Relaxed structures from a DFT study of Si on Mo's site at the 1/2⟨111⟩ edge dislocation in Mo (Im-3m)

They can include metastable forms and reference structures, such as a clean host or a free molecule. Learned potentials proposed many of the starting structures, and made any amorphous part.

The defect in the dipole's cell (Mo608Si), relaxed in PBEsol with the first 428 atoms held:
609
Lattice="39.4671 0 0 0.48 30.9928 -2.5555 0 0 7.6665" pbc="T T T"
Mo 0.737 15.525 -1.279
Mo 19.166 15.548 -1.276
Mo 3.352 15.666 -1.283
Mo 16.553 15.688 -1.271
Mo 5.978 15.79 -1.285
Mo 13.926 15.808 -1.269
Mo 8.623 15.868 -1.281
Mo 11.278 15.875 -1.274
Mo 3.249 20.169 -1.292
Mo 16.651 20.191 -1.264
Mo 5.921 20.255 -1.288
Mo 8.605 20.305 -1.281
Mo 11.294 20.31 -1.274
Mo 13.979 20.27 -1.267
Mo 3.116 24.606 -1.279
Mo 16.776 24.633 -1.279
Mo 5.853 24.684 -1.278
Mo 8.585 24.732 -1.278
Mo 11.314 24.739 -1.277
Mo 14.043 24.704 -1.277
Mo 39.632 28.833 -1.274
Mo 19.711 28.874 -1.284
Mo 2.982 28.958 -1.275
Mo 16.897 29.002 -1.282
Mo 5.782 29.067 -1.276
Mo 8.563 29.141 -1.276
Mo 14.105 29.103 -1.283
Mo 11.332 29.156 -1.281
Mo 7.921 9.15 -0.061
Mo 0.536 0.027 -0.001
Mo 17.433 0.123 -0.001
Mo 3.369 0.162 -0.002
Mo 6.193 0.287 -0.003
Mo 14.602 0.259 -0.001
Mo 8.998 0.365 -0.001
Mo 11.792 0.355 -0.001
Mo 26 4.092 0.002
Mo 28.751 4.053 -0.001
Mo 31.499 4.063 -0.003
Mo 34.255 4.121 -0.004
Mo 23.237 4.174 0.003
Mo 37.024 4.211 -0.005
Mo 0.342 4.321 -0.009
Mo 20.457 4.281 0.006
Mo 3.151 4.448 -0.015
Mo 17.654 4.41 0.012
Mo 6.005 4.602 -0.018
Mo 14.806 4.567 0.015
Mo 11.882 4.737 0
Mo 8.942 4.756 -0.001
Mo 26.061 8.509 -0.007
Mo 28.769 8.474 -0.003
Mo 31.477 8.481 0.001
Mo 34.185 8.527 0.005
Mo 23.36 8.578 -0.009
Mo 36.887 8.604 0.007
Mo 20.668 8.673 -0.008
Mo 39.581 8.703 0.005
Mo 2.783 8.817 0
Mo 17.996 8.785 -0.003
Mo 15.368 8.926 0.015
Mo 5.402 8.957 -0.021
Mo 10.372 9.237 0.008
Mo 36.768 13.08 0.011
Mo 20.845 13.179 -0.012
Mo 39.395 13.207 0.009
Mo 2.541 13.349 0.006
Mo 18.233 13.32 -0.008
Mo 5.145 13.5 0.004
Mo 15.631 13.474 -0.004
Mo 7.76 13.626 0.002
Mo 13.021 13.609 -0.001
Mo 10.391 13.67 0
Mo 2.426 17.883 -0.013
Mo 18.353 17.864 0.012
Mo 5.066 17.995 -0.012
Mo 15.719 17.981 0.014
Mo 7.724 18.072 -0.007
Mo 10.396 18.096 0.002
Mo 13.065 18.064 0.01
Mo 2.286 22.367 -0.008
Mo 15.813 22.448 0.007
Mo 18.508 22.36 0.006
Mo 4.986 22.452 -0.007
Mo 7.693 22.509 -0.004
Mo 10.401 22.529 0.001
Mo 13.109 22.507 0.004
Mo 2.124 26.756 0.004
Mo 18.688 26.756 -0.007
Mo 4.898 26.854 0.002
Mo 7.657 26.924 0.001
Mo 10.407 26.95 0
Mo 13.156 26.926 -0.003
Mo 15.914 26.857 -0.004
Mo 35.763 30.797 -0.001
Mo 21.696 30.924 -0.001
Mo 38.594 30.931 -0.001
Mo 12.836 9.119 0.058
Mo 4.847 6.682 1.25
Mo 7.726 6.818 1.226
Mo 30.587 1.847 1.276
Mo 25.041 1.926 1.281
Mo 27.819 1.855 1.279
Mo 33.362 1.905 1.274
Mo 22.242 2.038 1.281
Mo 36.157 2.006 1.274
Mo 38.969 2.127 1.272
Mo 19.421 2.17 1.283
Mo 2.33 2.26 1.269
Mo 16.58 2.319 1.285
Mo 5.179 2.408 1.269
Mo 8.033 2.543 1.271
Mo 13.721 2.477 1.281
Mo 10.875 2.571 1.279
Mo 25.12 6.316 1.276
Mo 27.85 6.268 1.276
Mo 30.578 6.262 1.276
Mo 33.309 6.298 1.277
Mo 22.385 6.396 1.278
Mo 36.044 6.367 1.277
Mo 19.643 6.496 1.283
Mo 38.785 6.46 1.275
Mo 2.066 6.567 1.267
Mo 16.886 6.612 1.296
Mo 14.068 6.742 1.31
Mo 11.056 6.852 1.3
Mo 27.882 10.699 1.27
Mo 30.571 10.69 1.277
Mo 33.258 10.725 1.284
Mo 22.534 10.842 1.262
Mo 25.2 10.752 1.264
Mo 35.934 10.801 1.29
Mo 38.594 10.906 1.29
Mo 1.764 11.03 1.288
Mo 19.887 10.957 1.265
Mo 17.268 11.093 1.27
Mo 4.369 11.178 1.281
Mo 14.681 11.264 1.281
Mo 6.945 11.353 1.271
Mo 12.107 11.42 1.286
Mo 9.524 11.462 1.274
Mo 20.036 15.499 1.276
Mo 1.608 15.573 1.275
Mo 17.425 15.642 1.284
Mo 4.225 15.71 1.271
Mo 6.857 15.822 1.271
Mo 14.804 15.772 1.287
Mo 9.509 15.879 1.276
Mo 12.163 15.86 1.284
Mo 1.477 20.097 1.264
Mo 4.138 20.201 1.263
Mo 14.872 20.248 1.29
Mo 17.538 20.157 1.291
Mo 6.814 20.276 1.27
Mo 9.502 20.311 1.276
Mo 12.19 20.302 1.284
Mo 1.288 24.542 1.279
Mo 4.029 24.635 1.277
Mo 17.689 24.604 1.276
Mo 6.765 24.704 1.276
Mo 9.495 24.739 1.278
Mo 12.223 24.732 1.278
Mo 14.953 24.684 1.278
Mo 20.653 28.828 1.27
Mo 1.106 28.876 1.282
Mo 3.917 28.997 1.28
Mo 17.833 28.961 1.272
Mo 6.712 29.097 1.28
Mo 12.255 29.145 1.275
Mo 15.033 29.074 1.272
Mo 9.486 29.154 1.278
Mo 37.95 4.246 2.55
Mo 1.275 4.361 2.545
Mo 4.096 4.495 2.539
Mo 6.971 4.659 2.537
Mo 26.964 8.493 2.55
Mo 21.564 8.639 2.547
Mo 24.26 8.552 2.547
Mo 6.254 9.014 2.521
Mo 8.748 9.203 2.507
Mo 21.718 13.135 2.542
Mo 19.102 13.271 2.546
Mo 0.676 17.796 2.544
Mo 3.303 17.923 2.542
Mo 5.95 18.025 2.544
Mo 3.185 22.398 2.547
Mo 5.887 22.475 2.549
Mo 19.617 26.718 2.547
Mo 1.48 0.072 2.554
Mo 18.378 0.075 2.554
Mo 4.312 0.206 2.554
Mo 15.544 0.216 2.554
Mo 7.13 0.321 2.553
Mo 12.727 0.331 2.556
Mo 9.93 0.373 2.554
Mo 24.16 4.143 2.558
Mo 26.917 4.074 2.557
Mo 29.666 4.051 2.554
Mo 32.417 4.078 2.552
Mo 35.176 4.148 2.552
Mo 21.386 4.243 2.561
Mo 18.592 4.365 2.566
Mo 15.761 4.51 2.57
Mo 12.871 4.684 2.567
Mo 9.923 4.78 2.555
Mo 29.671 8.472 2.554
Mo 32.38 8.492 2.558
Mo 35.087 8.55 2.561
Mo 37.787 8.635 2.562
Mo 1.008 8.739 2.56
Mo 18.882 8.746 2.551
Mo 3.665 8.86 2.552
Mo 16.235 8.876 2.562
Mo 13.665 9.045 2.599
Mo 11.18 9.222 2.593
Mo 37.646 13.12 2.566
Mo 0.801 13.253 2.564
Mo 3.409 13.399 2.561
Mo 16.498 13.422 2.551
Mo 6.015 13.547 2.559
Mo 13.892 13.569 2.553
Mo 8.635 13.652 2.557
Mo 11.269 13.661 2.556
Mo 19.227 17.82 2.566
Mo 16.6 17.945 2.569
Mo 13.952 18.041 2.567
Mo 8.614 18.086 2.55
Mo 11.287 18.092 2.56
Mo 16.712 22.421 2.562
Mo 8.596 22.52 2.553
Mo 11.304 22.526 2.557
Mo 14.012 22.491 2.56
Mo 39.732 26.682 2.562
Mo 3.05 26.791 2.558
Mo 16.837 26.826 2.55
Mo 5.819 26.882 2.557
Mo 8.574 26.938 2.556
Mo 11.323 26.948 2.554
Mo 14.074 26.907 2.552
Mo 36.706 30.841 2.555
Mo 22.642 30.876 2.555
Mo 39.539 30.976 2.555
Mo 28.742 1.844 3.833
Mo 25.969 1.896 3.836
Mo 31.511 1.86 3.83
Mo 34.292 1.935 3.829
Mo 23.177 1.997 3.836
Mo 37.092 2.045 3.829
Mo 20.364 2.124 3.837
Mo 0.443 2.17 3.827
Mo 3.277 2.308 3.824
Mo 17.53 2.267 3.84
Mo 14.674 2.425 3.839
Mo 6.132 2.458 3.825
Mo 8.98 2.568 3.826
Mo 11.822 2.555 3.837
Mo 26.031 6.296 3.831
Mo 28.759 6.262 3.831
Mo 31.488 6.269 3.831
Mo 34.22 6.318 3.832
Mo 23.297 6.366 3.832
Mo 36.957 6.397 3.832
Mo 0.233 6.494 3.828
Mo 20.558 6.461 3.835
Mo 2.987 6.605 3.816
Mo 17.809 6.572 3.845
Mo 5.788 6.724 3.801
Mo 8.73 6.847 3.791
Mo 26.093 10.73 3.821
Mo 28.778 10.691 3.827
Mo 31.467 10.697 3.834
Mo 34.152 10.747 3.842
Mo 23.421 10.809 3.817
Mo 36.823 10.834 3.845
Mo 20.767 10.916 3.819
Mo 39.476 10.945 3.845
Mo 18.138 11.045 3.824
Mo 2.636 11.076 3.842
Mo 5.231 11.236 3.833
Mo 15.54 11.203 3.832
Mo 7.805 11.399 3.826
Mo 12.967 11.376 3.841
Mo 10.387 11.468 3.835
Mo 39.334 15.478 3.833
Mo 2.48 15.62 3.828
Mo 18.296 15.595 3.837
Mo 15.679 15.732 3.841
Mo 5.101 15.752 3.825
Mo 7.739 15.848 3.828
Mo 13.045 15.837 3.841
Mo 10.394 15.881 3.835
Mo 2.362 20.134 3.819
Mo 18.423 20.121 3.846
Mo 5.028 20.23 3.821
Mo 15.762 20.221 3.846
Mo 7.709 20.293 3.827
Mo 10.398 20.313 3.834
Mo 13.085 20.288 3.841
Mo 2.202 24.575 3.833
Mo 18.602 24.572 3.83
Mo 4.942 24.661 3.832
Mo 7.675 24.72 3.832
Mo 10.405 24.741 3.833
Mo 13.133 24.72 3.833
Mo 15.864 24.66 3.832
Mo 38.689 28.789 3.839
Mo 2.045 28.918 3.836
Mo 18.771 28.919 3.827
Mo 4.851 29.034 3.835
Mo 15.964 29.04 3.828
Mo 7.638 29.122 3.835
Mo 13.179 29.128 3.829
Mo 10.409 29.159 3.832
Mo 15.018 6.695 3.86
Mo 12.106 6.833 3.881
Mo 19.324 0.027 5.11
Mo 2.425 0.117 5.11
Mo 5.254 0.248 5.109
Mo 16.488 0.17 5.109
Mo 8.065 0.348 5.109
Mo 13.663 0.298 5.111
Mo 10.86 0.369 5.109
Mo 25.081 4.116 5.113
Mo 27.834 4.061 5.111
Mo 30.582 4.054 5.108
Mo 33.335 4.097 5.107
Mo 22.313 4.207 5.115
Mo 36.099 4.179 5.106
Mo 19.526 4.322 5.119
Mo 38.878 4.283 5.103
Mo 2.211 4.403 5.099
Mo 5.047 4.546 5.093
Mo 16.71 4.458 5.126
Mo 13.843 4.626 5.127
Mo 7.948 4.712 5.099
Mo 10.895 4.772 5.108
Mo 25.16 8.528 5.103
Mo 27.866 8.482 5.106
Mo 30.574 8.474 5.11
Mo 33.283 8.508 5.114
Mo 22.462 8.607 5.102
Mo 35.988 8.576 5.117
Mo 19.774 8.708 5.104
Mo 38.685 8.668 5.117
Mo 1.898 8.776 5.114
Mo 17.114 8.829 5.112
Mo 4.54 8.907 5.101
Mo 14.512 8.981 5.139
Mo 7.095 9.082 5.061
Mo 9.574 9.234 5.087
Mo 22.594 13.093 5.096
Mo 19.972 13.224 5.099
Mo 38.521 13.163 5.121
Mo 1.672 13.3 5.119
Mo 4.277 13.45 5.115
Mo 17.365 13.37 5.104
Mo 14.762 13.523 5.107
Mo 6.886 13.59 5.114
Mo 12.146 13.64 5.111
Mo 9.513 13.667 5.112
Mo 1.55 17.84 5.099
Mo 17.478 17.906 5.124
Mo 4.184 17.96 5.098
Mo 14.837 18.013 5.123
Mo 6.836 18.051 5.101
Mo 9.504 18.094 5.109
Mo 12.177 18.081 5.118
Mo 1.388 22.334 5.103
Mo 4.085 22.426 5.103
Mo 17.611 22.392 5.118
Mo 6.79 22.494 5.105
Mo 9.499 22.527 5.11
Mo 12.207 22.519 5.113
Mo 14.913 22.471 5.117
Mo 1.196 26.72 5.116
Mo 3.974 26.824 5.113
Mo 17.761 26.792 5.105
Mo 6.739 26.905 5.112
Mo 9.491 26.947 5.111
Mo 12.239 26.94 5.108
Mo 14.993 26.884 5.107
Mo 23.587 30.829 5.11
Mo 37.65 30.886 5.111
Mo 20.75 30.972 5.11
Mo 12.011 9.179 5.168
Mo 6.746 6.771 6.35
Mo 29.665 1.842 6.388
Mo 26.895 1.872 6.391
Mo 32.435 1.88 6.385
Mo 24.11 1.959 6.391
Mo 35.223 1.969 6.385
Mo 21.304 2.08 6.392
Mo 38.03 2.085 6.383
Mo 1.385 2.214 6.382
Mo 18.477 2.218 6.394
Mo 4.227 2.357 6.38
Mo 15.628 2.372 6.396
Mo 7.084 2.505 6.384
Mo 12.77 2.521 6.391
Mo 9.927 2.575 6.386
Mo 24.209 6.34 6.387
Mo 26.94 6.28 6.386
Mo 29.668 6.26 6.387
Mo 32.398 6.281 6.387
Mo 35.132 6.341 6.387
Mo 21.472 6.427 6.389
Mo 37.871 6.428 6.387
Mo 1.149 6.53 6.381
Mo 18.727 6.533 6.397
Mo 3.913 6.644 6.367
Mo 15.956 6.653 6.412
Mo 13.098 6.794 6.433
Mo 9.837 6.851 6.375
Mo 26.987 10.712 6.378
Mo 29.674 10.688 6.385
Mo 32.363 10.709 6.392
Mo 24.31 10.779 6.374
Mo 35.044 10.772 6.399
Mo 21.649 10.878 6.373
Mo 37.71 10.868 6.401
Mo 0.888 10.987 6.401
Mo 19.011 11 6.377
Mo 3.505 11.125 6.396
Mo 16.403 11.146 6.383
Mo 6.089 11.297 6.385
Mo 13.826 11.325 6.396
Mo 8.665 11.438 6.381
Mo 11.248 11.452 6.396
Mo 29.683 19.531 -1.28
Mo 27.103 19.625 -1.296
Mo 32.263 19.612 -1.263
Mo 24.535 19.798 -1.282
Mo 34.833 19.774 -1.276
Mo 37.43 19.93 -1.286
Mo 21.937 19.955 -1.272
Mo 0.594 20.058 -1.291
Mo 19.306 20.084 -1.266
Mo 27.994 24.154 -1.315
Mo 25.066 24.303 -1.308
Mo 22.269 24.426 -1.295
Mo 37.084 24.397 -1.261
Mo 19.517 24.538 -1.283
Mo 39.84 24.508 -1.275
Mo 28.26 28.438 -1.282
Mo 31.09 28.429 -1.275
Mo 33.939 28.542 -1.276
Mo 25.409 28.567 -1.282
Mo 22.549 28.73 -1.285
Mo 36.796 28.694 -1.272
Mo 31.338 24.142 -1.243
Mo 34.282 24.28 -1.248
Mo 26.407 21.947 -0.066
Mo 28.786 12.908 -0.005
Mo 31.458 12.919 0.002
Mo 26.121 12.961 -0.014
Mo 34.123 12.976 0.009
Mo 23.472 13.055 -0.015
Mo 28.802 17.339 -0.004
Mo 26.188 17.443 0
Mo 31.433 17.358 -0.001
Mo 34.052 17.463 -0.004
Mo 23.577 17.578 0.002
Mo 36.658 17.609 -0.006
Mo 20.971 17.728 0.007
Mo 39.269 17.751 -0.01
Mo 28.874 21.765 -0.032
Mo 33.793 21.998 0.042
Mo 23.842 22.125 -0.011
Mo 36.395 22.146 0.008
Mo 21.193 22.254 0
Mo 39.063 22.263 -0.007
Mo 30.16 26.202 0.005
Mo 27.237 26.294 -0.006
Mo 33.102 26.347 0.008
Mo 24.322 26.484 -0.015
Mo 35.977 26.508 0.014
Mo 21.485 26.633 -0.013
Mo 38.799 26.641 0.008
Mo 30.145 30.625 -0.001
Mo 27.351 30.665 -0.001
Mo 32.943 30.68 0
Mo 24.533 30.78 -0.001
Mo 31.286 21.806 0.09
Mo 26.025 24.25 1.237
Mo 27.909 15.143 1.269
Mo 30.564 15.126 1.277
Mo 25.268 15.229 1.268
Mo 33.211 15.188 1.283
Mo 35.845 15.295 1.283
Mo 22.647 15.359 1.271
Mo 38.462 15.432 1.279
Mo 30.55 19.539 1.287
Mo 27.978 19.597 1.273
Mo 25.394 19.739 1.27
Mo 33.12 19.662 1.287
Mo 35.694 19.834 1.276
Mo 22.808 19.908 1.282
Mo 20.184 20.042 1.288
Mo 38.305 19.974 1.267
Mo 29.086 24.067 1.308
Mo 32.369 24.194 1.312
Mo 35.228 24.319 1.307
Mo 23.194 24.387 1.257
Mo 38.007 24.436 1.287
Mo 20.432 24.504 1.269
Mo 29.203 28.416 1.274
Mo 26.361 28.516 1.272
Mo 32.038 28.453 1.282
Mo 34.894 28.594 1.283
Mo 23.499 28.677 1.27
Mo 37.744 28.742 1.283
Mo 27.007 12.938 2.545
Mo 24.354 13.021 2.54
Mo 37.528 17.657 2.548
Si 29.687 21.696 2.546
Mo 27.256 21.901 2.48
Mo 24.711 22.071 2.531
Mo 0.487 22.299 2.55
Mo 25.28 26.426 2.538
Mo 22.424 26.588 2.541
Mo 29.677 12.907 2.552
Mo 32.348 12.932 2.561
Mo 35.005 13.011 2.566
Mo 29.68 17.328 2.553
Mo 27.051 17.391 2.552
Mo 32.312 17.379 2.554
Mo 24.444 17.53 2.555
Mo 34.921 17.511 2.552
Mo 21.84 17.68 2.561
Mo 32.115 21.882 2.63
Mo 34.656 22.047 2.58
Mo 22.077 22.215 2.554
Mo 37.286 22.189 2.555
Mo 19.409 22.326 2.56
Mo 28.203 26.244 2.552
Mo 31.136 26.232 2.554
Mo 34.065 26.4 2.572
Mo 36.923 26.555 2.568
Mo 28.284 30.641 2.554
Mo 31.074 30.633 2.555
Mo 25.475 30.736 2.555
Mo 33.879 30.713 2.555
Mo 28.793 15.128 3.828
Mo 31.449 15.138 3.836
Mo 26.149 15.198 3.823
Mo 34.093 15.217 3.839
Mo 23.519 15.311 3.825
Mo 36.718 15.341 3.837
Mo 20.906 15.452 3.83
Mo 28.817 19.545 3.819
Mo 31.388 19.585 3.835
Mo 26.247 19.681 3.82
Mo 33.972 19.717 3.838
Mo 23.673 19.858 3.832
Mo 36.559 19.883 3.827
Mo 21.062 19.999 3.842
Mo 39.183 20.017 3.821
Mo 30.225 24.064 3.79
Mo 26.974 24.21 3.8
Mo 24.122 24.344 3.805
Mo 21.348 24.467 3.822
Mo 38.923 24.473 3.84
Mo 30.147 28.413 3.835
Mo 27.312 28.469 3.828
Mo 32.987 28.494 3.838
Mo 24.453 28.624 3.826
Mo 35.847 28.645 3.839
Mo 21.6 28.779 3.826
Mo 33.317 24.228 3.875
Mo 36.159 24.36 3.853
Mo 28.085 21.819 5.018
Mo 27.896 12.922 5.102
Mo 30.567 12.906 5.11
Mo 25.234 12.985 5.096
Mo 33.235 12.954 5.119
Mo 35.888 13.043 5.121
Mo 30.56 17.336 5.11
Mo 27.928 17.365 5.106
Mo 33.175 17.428 5.106
Mo 25.312 17.479 5.11
Mo 22.709 17.631 5.114
Mo 35.79 17.558 5.106
Mo 38.397 17.705 5.102
Mo 20.1 17.775 5.12
Mo 30.5 21.762 5.128
Mo 25.575 22.021 5.07
Mo 35.522 22.1 5.121
Mo 22.968 22.173 5.102
Mo 38.17 22.227 5.109
Mo 20.299 22.29 5.116
Mo 29.183 26.207 5.104
Mo 32.104 26.275 5.114
Mo 26.242 26.37 5.101
Mo 23.37 26.538 5.095
Mo 35.024 26.454 5.124
Mo 37.863 26.6 5.122
Mo 20.55 26.677 5.101
Mo 29.214 30.627 5.111
Mo 26.414 30.699 5.11
Mo 32.006 30.651 5.111
Mo 34.819 30.753 5.111
Mo 32.964 21.922 5.179
Mo 29.679 15.129 6.386
Mo 27.025 15.161 6.381
Mo 32.334 15.153 6.391
Mo 24.394 15.27 6.379
Mo 34.969 15.256 6.394
Mo 21.777 15.404 6.383
Mo 37.59 15.385 6.391
